Relaxed structures: Fe7InN2

In Fe7InN2, one In atom in 4 was replaced by Si, Zn or Ga. All runs used one cell of 40 atoms, in which the atoms and the lattice relaxed.

Fe7InN2 (Fm-3m), spin-polarized, relaxed in PBEsol:
{"group": "Fm-3m", "cell": {"a": 7.497}, "sites": [["Fe", "4a", 0, 0, 0], ["Fe", "24d", 0, 0.25, 0.25], ["In", "4b", 0, 0, 0.5], ["N", "8c", 0.25, 0.25, 0.25]]}

Si substituting for In in Fe7InN2 (Fm-3m), 1 in 4, spin-polarized, relaxed in r2SCAN:
{"group": "Pm-3m", "cell": {"a": 7.654}, "sites": [["Fe", "1a", 0, 0, 0], ["Fe", "3c", 0, 0.5, 0.5], ["Fe", "12i", 0, 0.2515, 0.2515], ["Fe", "12j", 0.2565, 0.2565, 0.5], ["In", "3d", 0, 0, 0.5], ["N", "8g", 0.25, 0.25, 0.25], ["Si", "1b", 0.5, 0.5, 0.5]]}

Si substituting for In in Fe7InN2 (Fm-3m), 1 in 4, spin-polarized, relaxed in PBEsol:
{"group": "Pm-3m", "cell": {"a": 7.456}, "sites": [["Fe", "1a", 0, 0, 0], ["Fe", "3c", 0, 0.5, 0.5], ["Fe", "12i", 0, 0.2558, 0.2558], ["Fe", "12j", 0.2634, 0.2634, 0.5], ["In", "3d", 0, 0, 0.5], ["N", "8g", 0.2507, 0.2507, 0.2507], ["Si", "1b", 0.5, 0.5, 0.5]]}

Zn substituting for In in Fe7InN2 (Fm-3m), 1 in 4, spin-polarized, relaxed in r2SCAN:
{"group": "Pm-3m", "cell": {"a": 7.668}, "sites": [["Fe", "1a", 0, 0, 0], ["Fe", "3c", 0, 0.5, 0.5], ["Fe", "12i", 0, 0.2504, 0.2504], ["Fe", "12j", 0.2535, 0.2535, 0.5], ["In", "3d", 0, 0, 0.5], ["N", "8g", 0.2507, 0.2507, 0.2507], ["Zn", "1b", 0.5, 0.5, 0.5]]}

Zn substituting for In in Fe7InN2 (Fm-3m), 1 in 4, spin-polarized, relaxed in PBEsol:
{"group": "Pm-3m", "cell": {"a": 7.469}, "sites": [["Fe", "1a", 0, 0, 0], ["Fe", "3c", 0, 0.5, 0.5], ["Fe", "12i", 0, 0.2552, 0.2552], ["Fe", "12j", 0.259, 0.259, 0.5], ["In", "3d", 0, 0, 0.5], ["N", "8g", 0.2509, 0.2509, 0.2509], ["Zn", "1b", 0.5, 0.5, 0.5]]}

Ga substituting for In in Fe7InN2 (Fm-3m), 1 in 4, spin-polarized, relaxed in r2SCAN:
{"group": "Pm-3m", "cell": {"a": 7.664}, "sites": [["Fe", "1a", 0, 0, 0], ["Fe", "3c", 0, 0.5, 0.5], ["Fe", "12i", 0, 0.2509, 0.2509], ["Fe", "12j", 0.2541, 0.2541, 0.5], ["Ga", "1b", 0.5, 0.5, 0.5], ["In", "3d", 0, 0, 0.5], ["N", "8g", 0.2502, 0.2502, 0.2502]]}

Ga substituting for In in Fe7InN2 (Fm-3m), 1 in 4, spin-polarized, relaxed in PBEsol:
{"group": "Pm-3m", "cell": {"a": 7.469}, "sites": [["Fe", "1a", 0, 0, 0], ["Fe", "3c", 0, 0.5, 0.5], ["Fe", "12i", 0, 0.2553, 0.2553], ["Fe", "12j", 0.2595, 0.2595, 0.5], ["Ga", "1b", 0.5, 0.5, 0.5], ["In", "3d", 0, 0, 0.5], ["N", "8g", 0.2506, 0.2506, 0.2506]]}
